Relaxed structures from a DFT study of randomly placed interstitial H atoms in RhAl (Pm-3m); 6.1 per 100 lattice sites

They can include metastable forms, forms that only their symmetry keeps from distorting, and reference structures, such as a clean host or a free molecule. Many lattices were held, and may come from another functional. Learned potentials proposed many of the starting structures, and made any amorphous part.

A periodic cell (106 Al, 13 H and 106 Rh atoms), relaxed in PBEsol with the lattice free:
225
Lattice="-0.0062 -11.8532 5.9181 3.0641 -5.934 -11.8541 15.2711 2.967 2.9514" pbc="T T T"
Al 4.556 -7.408 -10.359
Rh 3.039 -8.903 -8.873
Rh 6.151 -8.901 -8.927
Rh 6.122 -5.952 -8.897
Rh 3.085 -5.934 -8.887
Rh 9.181 -5.937 -8.901
Rh 12.212 -5.926 -8.895
Al 4.588 -13.422 -7.426
H 3.336 -11.801 -7.401
Al 7.695 -10.359 -7.423
Al 4.669 -10.295 -7.441
Al 4.631 -7.418 -7.427
Al 7.668 -7.424 -7.431
Al 10.704 -7.41 -7.423
Al 13.733 -7.407 -7.406
Al 4.596 -4.459 -7.413
Al 7.618 -4.472 -7.433
Al 10.691 -4.463 -7.44
Al 13.766 -4.447 -7.408
Al 16.796 -4.448 -7.399
Rh 6.256 -11.857 -5.95
Rh 9.248 -11.87 -5.961
Rh 9.226 -8.894 -5.955
Rh 9.014 -2.965 -5.95
H 10.691 -2.96 -5.959
Rh 3.032 -14.804 -5.93
Rh 6.105 -14.827 -5.933
H 4.581 -11.863 -5.861
Rh 12.256 -11.866 -5.94
Rh 3.213 -8.917 -5.935
Rh 6.199 -8.904 -5.921
Rh 12.228 -8.899 -5.946
Rh 15.235 -8.9 -5.944
Rh 3.09 -5.949 -5.947
Rh 6.133 -5.94 -5.929
Rh 9.174 -5.916 -5.938
Rh 12.214 -5.915 -5.947
Rh 15.254 -5.926 -5.902
Rh 3.058 -2.956 -5.922
Rh 6.063 -2.959 -5.942
Rh 12.368 -2.962 -5.941
Rh 15.34 -2.967 -5.929
Rh 2.85 -11.858 -5.802
Al 4.58 -16.311 -4.459
Al 7.642 -16.314 -4.469
Al 7.683 -13.375 -4.477
Al 10.704 -13.356 -4.467
Al 13.746 -13.349 -4.458
Al 7.726 -10.38 -4.489
Al 10.71 -10.391 -4.463
Al 13.738 -10.382 -4.457
Al 16.734 -10.394 -4.459
Al 4.592 -7.394 -4.458
Al 7.693 -7.423 -4.501
Al 10.718 -7.427 -4.481
Al 13.709 -7.42 -4.464
Al 16.733 -7.409 -4.476
Al 10.711 -4.451 -4.46
Al 1.601 -4.425 -4.505
Al 4.594 -4.43 -4.471
Al 7.609 -4.429 -4.47
Al 16.814 -4.435 -4.467
Al 10.669 -1.477 -4.468
Al 13.804 -1.502 -4.459
Al 4.562 -13.396 -4.44
Al 4.601 -10.363 -4.425
Al 13.754 -4.44 -4.447
Al 16.819 -1.488 -4.444
Rh 6.109 -14.873 -2.986
Rh 3.054 -14.835 -2.96
Rh 9.164 -14.831 -2.98
Rh 12.217 -14.82 -2.968
Rh 15.27 -14.814 -2.972
Rh 18.308 -14.8 -2.97
Rh 6.105 -12.005 -3.005
Rh 9.167 -11.86 -2.989
Rh 12.226 -11.868 -2.998
Rh 15.259 -11.867 -2.976
H 6.222 -10.369 -2.962
Rh 3.065 -8.885 -2.971
Rh 9.178 -8.896 -2.974
Rh 12.201 -8.912 -2.981
Rh 15.202 -8.893 -2.979
Rh 6.145 -8.73 -2.958
H 7.643 -5.968 -2.969
Rh 3.069 -5.911 -2.957
Rh 5.991 -5.879 -2.964
Rh 9.301 -5.946 -2.982
Rh 12.197 -5.938 -2.988
Rh 9.166 -2.974 -3.006
Rh 15.302 -2.984 -2.952
H 1.512 -2.946 -2.978
Rh 3.201 -2.948 -2.953
Rh 6.161 -2.944 -2.957
Rh 12.205 -2.94 -2.987
Rh 3.061 -11.857 -2.943
Rh 15.127 -5.938 -2.948
H 16.809 -5.945 -2.942
Al 4.56 -13.352 -1.486
Al 7.62 -13.351 -1.511
Al 10.69 -13.32 -1.535
Al 13.772 -13.334 -1.508
Al 16.805 -13.34 -1.491
Al 1.53 -10.381 -1.484
Al 4.549 -10.367 -1.464
Al 7.676 -10.374 -1.472
Al 10.697 -10.397 -1.506
Al 13.74 -10.395 -1.5
Al 16.746 -10.415 -1.458
Al 13.694 -7.45 -1.493
Al 1.548 -7.4 -1.468
Al 4.553 -7.388 -1.455
Al 10.718 -7.437 -1.484
Al 13.667 -4.455 -1.543
Al 4.59 -4.446 -1.466
Al 7.671 -4.43 -1.484
Al 10.69 -4.438 -1.504
Al 16.852 -4.422 -1.489
Al 7.661 -1.458 -1.516
Al 10.636 -1.495 -1.511
Al 13.759 -1.486 -1.538
Al 1.484 -1.438 -1.467
Al 4.609 -1.431 -1.501
H 12.301 -0.017 -1.483
Al 7.672 -7.426 -1.439
Al 16.752 -7.418 -1.43
Al 1.541 -4.42 -1.431
Rh 12.227 -11.882 -0.064
Rh 3.038 -11.85 0.003
Rh 9.159 -11.878 -0.028
Rh 15.282 -11.88 -0.005
Rh 6.092 -11.847 -0.042
Rh 3.022 -8.886 -0.008
Rh 6.106 -8.893 -0.014
Rh 9.188 -8.91 0
Rh 12.224 -8.916 -0.019
Rh 15.265 -8.942 -0.005
Rh 15.213 -6.051 -0.012
Rh 3.042 -5.904 0.03
Rh 6.129 -5.917 -0.005
Rh 9.196 -5.941 -0.033
Rh 12.216 -5.921 -0.011
H 15.211 -4.416 -0.046
Rh 6.258 -2.955 -0.008
Rh 9.169 -2.961 -0.014
Rh 12.088 -2.961 -0.012
Rh 2.909 -2.936 0
H 4.577 -2.928 0
H 13.754 -2.911 0.009
Rh 15.444 -2.764 -0.025
Rh 3.048 -0.004 0.002
Rh 6.118 -0.007 -0.006
Rh 9.155 0.007 -0.012
Rh 15.087 0.069 -0.003
Rh 12.126 -0.007 0.148
Al 7.631 -10.395 1.434
Al 10.705 -10.389 1.424
Al 13.771 -10.379 1.445
Al 1.473 -7.42 1.449
Al 4.555 -7.417 1.439
Al 7.674 -7.404 1.434
Al 1.516 -13.31 1.467
Al 4.597 -13.314 1.464
Al 7.605 -13.317 1.471
Al 1.499 -10.366 1.481
Al 4.544 -10.377 1.46
Al 16.802 -10.38 1.471
Al 10.732 -7.415 1.45
Al 13.726 -7.442 1.476
Al 4.6 -4.453 1.478
Al 7.696 -4.461 1.468
Al 10.671 -4.459 1.474
Al 13.684 -4.473 1.516
Al 1.467 -4.429 1.469
Al 4.598 -1.457 1.495
Al 7.658 -1.47 1.48
Al 10.632 -1.487 1.508
Al 13.702 -1.45 1.526
Al 10.655 1.507 1.506
Al 13.707 1.518 1.51
Rh 12.229 -11.86 2.794
Rh 6.104 -11.821 2.936
Rh 9.172 -11.835 2.939
Rh 2.986 -8.89 2.94
Rh 5.961 -8.888 2.941
H 7.636 -8.896 2.93
Rh 9.32 -8.895 2.939
Rh 12.269 -8.915 2.945
Rh 15.287 -8.88 2.943
Rh 9.237 -5.953 2.944
Rh 6.271 -5.947 2.948
Rh 15.245 -5.929 2.932
Rh 6.139 -2.98 2.937
Rh 12.181 -2.962 2.948
Rh 15.224 -2.961 2.903
Rh 3.027 -11.853 2.955
Rh 15.269 -11.847 2.96
Rh 2.877 -5.939 2.963
H 4.574 -5.945 2.967
Rh 12.216 -5.945 2.957
Rh 9.166 -2.966 2.962
Rh 12.163 0.013 3.012
Rh 15.194 0.024 2.961
Al 1.5 -10.368 4.442
Al 4.542 -10.378 4.438
Al 7.633 -10.392 4.44
Al 10.688 -10.369 4.442
Al 13.755 -10.315 4.414
Al 4.579 -7.434 4.447
Al 10.721 -7.417 4.444
Al 13.735 -7.412 4.431
Al 7.684 -4.454 4.428
Al 10.687 -4.455 4.431
Al 13.697 -4.457 4.41
Al 13.687 -1.456 4.426
Al 7.681 -7.412 4.452
Rh 15.169 -2.959 5.805
Rh 6.116 -8.906 5.896
Rh 9.164 -8.894 5.905
Rh 12.205 -8.9 5.918
Rh 15.255 -8.864 5.917
Rh 12.199 -5.934 5.916
Rh 15.216 -5.914 5.908
Al 7.628 -10.363 7.389
Al 13.726 -7.402 7.396

A periodic cell (106 Al, 13 H and 106 Rh atoms), relaxed in PBEsol with the lattice free:
225
Lattice="-2.9807 11.9504 6.037 2.9783 -5.9782 12.0788 14.8658 2.9776 0.0008" pbc="T T T"
Rh -0.001 0.017 0.011
Al 4.458 1.513 1.514
Al 7.434 1.496 1.488
Al 10.413 1.479 1.493
Al 7.46 4.465 1.468
Al 10.418 4.465 1.473
Al 13.371 4.458 1.524
Al 1.49 1.504 1.551
Rh 8.926 2.971 2.929
Rh 8.968 5.981 2.929
Rh 5.958 0.024 2.993
Rh 2.978 0.077 3.011
Rh 5.946 3.003 2.998
Rh 11.899 2.963 2.99
Rh 14.859 2.982 3.02
Rh 2.817 5.989 3.035
H 4.454 5.972 3.023
Rh 6.092 5.971 2.996
Rh 11.91 5.957 2.975
Rh -0.005 2.989 3.099
Rh 2.982 3.031 3.054
Rh -0.062 5.983 3.051
Al 10.428 4.47 4.44
Al 1.469 -1.444 4.508
Al 4.483 -1.424 4.471
Al 1.498 1.491 4.527
Al 4.467 1.516 4.52
Al 7.429 1.49 4.485
Al 10.415 1.472 4.486
Al 13.381 1.47 4.518
Al 13.363 4.444 4.507
Al 1.476 4.468 4.544
Al 7.443 4.464 4.47
Al 10.437 7.446 4.486
Al -1.51 7.497 4.527
Al 1.462 7.514 4.541
Al 7.434 7.47 4.52
Al 13.336 7.466 4.503
H 8.937 8.975 4.538
Al 7.406 10.469 4.549
Al 10.423 10.473 4.543
Al 4.464 4.462 4.561
Al 4.459 7.497 4.559
Rh 8.928 2.995 5.862
Rh 8.926 5.953 5.863
Rh 5.956 0.001 6.013
Rh 8.922 0.019 6.031
Rh 11.901 -0.01 6.026
Rh 14.875 -0.029 6.03
Rh 2.983 0.059 6.024
Rh 14.854 2.918 6.027
Rh 5.967 2.982 6.023
Rh 11.883 2.955 5.997
H -0.039 4.48 6.034
Rh 2.965 5.984 6.015
Rh 5.949 5.978 6.017
Rh 11.89 5.956 5.959
Rh -0.013 9.026 6.048
Rh 2.974 8.974 6.024
Rh 11.881 8.964 6.032
Rh 2.967 11.947 6.041
Rh 11.888 11.958 6.05
Rh -0.004 2.823 6.072
Rh 2.971 3.001 6.066
Rh -0.016 6.135 6.06
Rh 5.958 8.961 6.056
Rh 5.935 11.938 6.057
Rh 8.921 11.918 6.076
Rh -0.008 11.972 6.053
Rh 8.912 8.949 6.2
Al 1.483 -1.481 7.523
Al 7.428 -1.467 7.523
Al 10.391 -1.476 7.512
Al 4.466 -1.44 7.526
Al 1.498 1.432 7.542
Al 4.502 1.483 7.534
Al 7.417 1.504 7.528
Al 10.434 1.496 7.522
Al 13.377 1.468 7.546
H 8.91 3.082 7.541
Al 10.428 4.449 7.494
Al 13.33 4.401 7.515
Al 1.522 4.474 7.531
Al 4.492 4.493 7.526
Al 7.386 4.487 7.547
H 8.912 5.862 7.548
Al 13.319 7.443 7.528
Al 1.507 7.493 7.54
Al 4.459 7.457 7.54
Al 10.396 7.469 7.542
Al -1.508 10.5 7.538
Al 1.493 10.492 7.528
Al 4.459 10.454 7.542
Al 10.398 13.432 7.545
Al 7.411 7.459 7.583
Al 10.414 10.448 7.589
Al 7.422 10.454 7.588
Al 13.347 10.471 7.554
Rh 2.994 -2.99 8.878
Rh 11.809 5.949 8.905
Rh 11.887 -0.023 9.045
H 1.478 2.939 9.047
Rh 14.868 2.941 9.049
Rh 11.882 2.971 9.04
Rh 2.974 5.946 9.042
Rh 14.687 5.863 9.044
Rh 2.97 8.97 8.986
Rh -0.013 9.122 9.028
Rh 5.943 11.946 9.046
Rh 8.835 -3.144 9.066
H 8.897 -1.489 9.067
Rh 2.98 -0.003 9.064
Rh 5.966 -0.008 9.065
Rh 14.882 -0.029 9.055
Rh 8.925 0.173 9.062
Rh 3.138 2.97 9.06
Rh 6.005 2.984 9.072
Rh 0.007 5.783 9.061
Rh 5.946 5.974 9.068
Rh 8.905 8.948 9.131
Rh 11.892 8.939 9.075
Rh 5.935 8.959 9.067
Rh 8.92 11.935 9.069
Rh 11.891 11.948 9.054
Rh 5.929 -2.985 9.214
Rh 8.93 3.059 9.217
Rh 8.892 5.981 9.227
H -0.012 7.452 9.16
Al 1.536 7.446 10.506
Al 4.462 7.453 10.541
Al 4.469 10.474 10.533
Al 4.475 -4.509 10.596
H 2.991 -2.987 10.553
Al 4.473 -1.463 10.602
Al 7.405 -1.486 10.627
Al 10.398 -1.477 10.601
Al 13.39 -1.481 10.579
Al 16.376 -1.51 10.576
Al 1.488 1.446 10.587
Al 4.488 1.466 10.59
Al 7.42 1.509 10.615
Al 10.428 1.51 10.598
Al 13.382 1.471 10.55
Al 16.345 1.49 10.559
Al 1.516 4.431 10.578
Al 13.376 4.402 10.584
Al 4.483 4.485 10.582
Al 7.414 4.486 10.633
Al 10.404 4.474 10.63
H 11.879 5.947 10.575
Al 13.347 7.422 10.58
Al 7.41 7.475 10.619
Al 10.381 7.487 10.615
Al 7.42 10.449 10.58
Al 10.403 10.432 10.581
Al 13.312 10.44 10.561
H 0.011 7.467 11.896
Rh 2.957 8.969 11.903
Rh 11.903 -3.003 12.033
Rh 11.908 -0.008 12.045
Rh 11.902 2.984 12.042
Rh 0.011 9.122 11.967
Rh 8.92 -2.993 12.066
Rh 14.872 -3.007 12.064
Rh 2.973 -0.022 12.091
Rh 5.947 0.005 12.126
Rh 8.915 -0.006 12.084
Rh 14.893 -0.018 12.064
Rh 14.875 2.942 12.078
Rh 2.973 2.969 12.069
Rh 5.933 2.984 12.102
Rh 0.006 5.814 12.057
Rh 14.864 5.893 12.066
Rh 2.967 5.971 12.074
Rh 5.936 5.96 12.094
Rh 11.895 8.93 12.113
Rh 5.913 8.968 12.088
Rh 8.907 8.96 12.126
Rh 2.973 -2.991 12.235
Rh 5.924 -2.985 12.152
Rh 8.915 2.984 12.151
Rh 8.917 5.971 12.166
Rh 11.889 5.958 12.252
Al 10.424 1.488 13.547
Al 13.406 1.47 13.547
Al 4.437 -1.495 13.629
Al 7.437 -1.519 13.574
Al 1.484 1.483 13.591
Al 4.425 1.499 13.591
Al 7.43 1.515 13.585
Al 16.348 1.492 13.619
Al 1.509 4.453 13.594
Al 4.453 4.468 13.596
Al 7.43 4.468 13.621
Al 10.378 4.475 13.626
Al 13.407 4.465 13.595
Al 1.504 7.434 13.57
Al 4.449 7.416 13.569
Al 7.398 7.435 13.588
Al 13.411 7.428 13.621
Al 10.385 7.451 13.623
H 2.979 8.971 13.584
Al 13.384 10.442 13.558
Al 10.403 10.468 13.568
Rh 11.899 2.976 14.954
Rh 2.971 2.993 15.103
Rh 5.946 2.956 15.104
Rh 8.928 2.967 15.13
Rh 14.838 2.984 15.091
Rh 5.943 5.91 15.11
Rh 0.054 5.982 15.085
Rh 2.992 5.973 15.103
Rh 8.913 5.979 15.141
Rh 14.878 5.968 15.107
Rh 12.035 8.942 15.112
Rh 8.732 8.964 15.103
H 10.385 8.965 15.112
Rh 11.894 5.964 15.176
Al 1.489 4.498 16.613
Al 4.458 4.479 16.614
Al 7.435 4.463 16.615
Al 7.408 7.427 16.63
Al 10.412 7.426 16.649
Al 13.407 7.448 16.634
Al 4.436 7.435 16.653

A periodic cell (106 Al, 13 H and 106 Rh atoms), relaxed in PBEsol with the lattice free:
225
Lattice="0.0011 -5.9432 12.1334 -8.9268 8.9117 6.0642 -11.9089 -8.916 -3.0351" pbc="T T T"
Rh -11.909 -8.922 -2.95
Al -10.367 -7.458 -1.513
Al -13.421 -7.449 -1.537
Rh -5.95 -2.977 -0.072
Rh -11.755 -8.922 0.038
Rh -14.878 -6.024 -0.028
Rh -8.937 -5.973 0.012
Rh -8.936 -3.028 -0.001
Rh -11.904 -5.984 0.147
Al -10.383 -7.479 1.547
Al -16.386 -4.487 1.515
Al -13.395 -4.484 1.534
Al -10.427 -4.463 1.504
Al -7.428 -4.483 1.454
Al -4.462 -4.47 1.488
Al -13.375 -1.488 1.536
Al -10.454 -1.488 1.5
Al -7.439 -1.474 1.478
Al -4.498 -1.493 1.464
Al -1.509 -1.499 1.532
Al -4.501 1.482 1.5
Al -13.408 -7.441 1.556
Rh -5.979 -2.978 2.872
Rh -11.908 -8.941 3.039
Rh -8.925 -6.104 3.037
Rh -14.894 -5.953 2.967
Rh -5.965 -5.93 3.034
H -8.929 -4.458 2.998
Rh -17.87 -2.981 3.036
Rh -14.888 -2.97 3.002
Rh -11.89 -2.978 2.976
Rh -3.006 -2.963 3.027
Rh -8.924 -2.813 3.02
Rh -17.839 -0.006 3.048
Rh -14.879 0 3.043
Rh -11.915 0.01 3.038
Rh -6.013 -0.014 3.031
Rh -3.145 -0.034 3.027
Rh -8.962 0.067 3.009
Rh -8.93 3.017 3.017
Rh -5.954 2.968 3.031
Rh -8.925 -8.98 3.057
Rh -11.889 -5.955 3.07
H -1.495 -0.01 3.06
Al -13.416 -10.427 4.526
Al -10.417 -10.447 4.516
Al -13.408 -7.438 4.508
Al -7.418 -7.45 4.54
Al -16.373 -4.453 4.51
Al -13.399 -4.467 4.491
Al -4.458 -4.457 4.521
H -5.998 -2.974 4.547
Al -16.346 -1.497 4.546
Al -13.407 -1.483 4.515
Al -10.424 -1.447 4.533
Al -13.393 1.484 4.55
Al -10.415 1.505 4.544
Al -7.462 1.493 4.538
Al -4.503 1.475 4.55
Al -7.422 4.445 4.544
Al -13.392 4.461 4.543
Al -10.432 4.45 4.55
Al -10.445 -7.445 4.551
Al -10.439 -4.483 4.558
Al -7.48 -4.468 4.558
Al -19.303 -1.49 4.571
Al -4.496 -1.496 4.57
Al -1.493 -1.528 4.58
Al -7.474 -1.435 4.564
Al -16.358 1.482 4.554
H -8.919 5.948 4.552
Rh -14.892 -5.947 5.911
Rh -11.914 -2.969 5.906
Rh -11.899 -11.892 6.02
Rh -14.862 -2.994 6.047
Rh -8.948 -2.984 6.049
Rh -2.979 -0.019 6.039
Rh -8.934 2.997 6.037
Rh -5.957 2.968 6.047
Rh -14.885 -8.904 6.057
Rh -12.041 -8.926 6.056
H -10.405 -8.93 6.061
Rh -8.769 -8.925 6.076
Rh -11.951 -5.952 6.083
Rh -8.994 -5.97 6.064
Rh -6.107 -5.915 6.081
H -4.459 -5.937 6.088
Rh -17.831 -2.98 6.057
Rh -2.999 -2.993 6.061
Rh -17.786 -0.026 6.074
Rh -14.856 -0.008 6.056
Rh -11.909 -0.004 6.052
Rh -8.939 0.017 6.069
Rh -5.976 -0.016 6.083
Rh -14.876 2.96 6.051
Rh -11.909 2.972 6.058
Rh -11.895 5.937 6.061
Rh -5.967 -2.99 6.223
Rh -8.921 5.942 6.226
Al -10.437 -1.485 7.548
Al -10.456 1.508 7.547
Al -7.443 1.518 7.535
Al -4.456 1.479 7.529
Al -13.433 -10.404 7.572
Al -10.397 -10.418 7.579
Al -16.357 -7.433 7.597
Al -13.403 -7.437 7.607
Al -10.439 -7.4 7.615
Al -7.445 -7.417 7.619
Al -4.452 -7.432 7.612
H -14.89 -5.953 7.594
Al -13.4 -4.462 7.583
Al -10.41 -4.484 7.584
Al -7.502 -4.451 7.633
Al -16.367 -4.445 7.573
Al -4.458 -4.444 7.638
Al -1.478 -4.424 7.596
H -11.905 -2.969 7.578
Al -19.306 -1.519 7.601
Al -16.341 -1.512 7.581
Al -13.422 -1.477 7.571
Al -7.476 -1.51 7.581
Al -4.438 -1.495 7.587
Al -16.344 1.452 7.567
Al -13.401 1.487 7.576
Al -7.42 4.446 7.603
Al -10.433 4.45 7.603
Rh -11.905 -11.893 8.951
Rh -9.089 0.004 9.049
Rh -8.92 2.96 9.026
Rh -8.937 -11.89 9.11
Rh -14.886 -8.905 9.127
Rh -11.899 -8.942 9.076
Rh -8.934 -8.917 9.085
Rh -5.946 -8.915 9.088
Rh -17.821 -5.936 9.091
Rh -11.925 -5.927 9.11
Rh -8.944 -5.944 9.133
Rh -5.947 -5.939 9.093
Rh -2.967 -5.938 9.093
Rh -17.834 -2.997 9.091
Rh -14.858 -2.991 9.106
Rh -8.96 -2.958 9.127
Rh -2.976 -2.969 9.113
Rh -14.893 -0.009 9.09
Rh -11.959 -0.01 9.081
H -7.453 0.017 9.07
Rh -5.816 0.001 9.096
Rh -11.921 2.968 9.093
Rh -5.922 2.957 9.073
Rh -8.92 5.956 9.144
Rh -5.958 -2.949 9.161
Rh -14.874 -5.952 9.286
Rh -11.911 -2.96 9.251
H -11.884 -11.913 10.618
Al -13.403 -10.426 10.595
Al -10.393 -10.397 10.617
Al -7.45 -10.414 10.611
Al -13.351 -7.453 10.617
Al -10.448 -7.469 10.604
Al -7.432 -7.457 10.592
Al -16.41 -7.445 10.619
Al -4.463 -7.422 10.608
Al -10.442 -4.463 10.628
Al -4.469 -4.46 10.622
Al -1.505 -4.47 10.623
Al -19.308 -4.447 10.61
Al -16.373 -4.428 10.641
Al -7.43 -4.45 10.59
Al -16.331 -1.505 10.604
Al -13.402 -1.461 10.648
Al -7.434 -1.478 10.621
Al -4.441 -1.493 10.637
Al -10.446 -1.443 10.638
Al -13.4 1.474 10.588
Al -10.421 1.497 10.576
Al -7.396 1.517 10.592
Al -10.402 4.477 10.566
Al -7.397 4.465 10.571
Al -13.384 -4.429 10.676
Rh -8.906 0.074 12.049
Rh -8.855 3.003 11.968
Rh -14.892 -9.08 12.129
Rh -11.93 -8.949 12.106
H -14.889 -7.433 12.121
Rh -8.947 -6.095 12.114
Rh -17.845 -5.939 12.142
Rh -11.908 -5.947 12.147
Rh -5.981 -5.936 12.11
Rh -2.993 -5.947 12.148
H -8.937 -4.453 12.136
Rh -17.846 -2.954 12.132
Rh -5.969 -2.978 12.148
Rh -2.974 -2.976 12.131
Rh -8.933 -2.812 12.147
Rh -14.831 0.041 12.143
Rh -11.894 0.035 12.133
Rh -5.944 -0.005 12.108
Rh -11.732 2.986 12.123
Rh -8.918 5.919 12.125
Rh -14.879 -5.791 12.227
Rh -11.889 -2.954 12.2
Rh -14.872 -2.911 12.161
Al -7.413 -1.455 13.637
Al -4.478 -1.521 13.636
Al -10.434 -1.446 13.65
Al -10.408 1.482 13.638
Al -7.393 1.493 13.616
H -8.908 2.987 13.648
Al -16.389 -7.433 13.677
Al -19.314 -4.467 13.651
Al -16.384 -4.424 13.682
Al -13.374 -4.421 13.687
Al -10.448 -4.437 13.683
Al -7.434 -4.447 13.673
Al -16.34 -1.492 13.675
Al -13.379 -1.466 13.661
Rh -8.911 0.026 15.021
Rh -14.881 -2.97 15.18
Rh -11.912 -2.958 15.194
Rh -11.888 0.008 15.181
Rh -5.941 -0.003 15.172
Rh -8.915 2.959 15.322
Al -10.439 1.5 16.718
Al -7.4 1.497 16.715
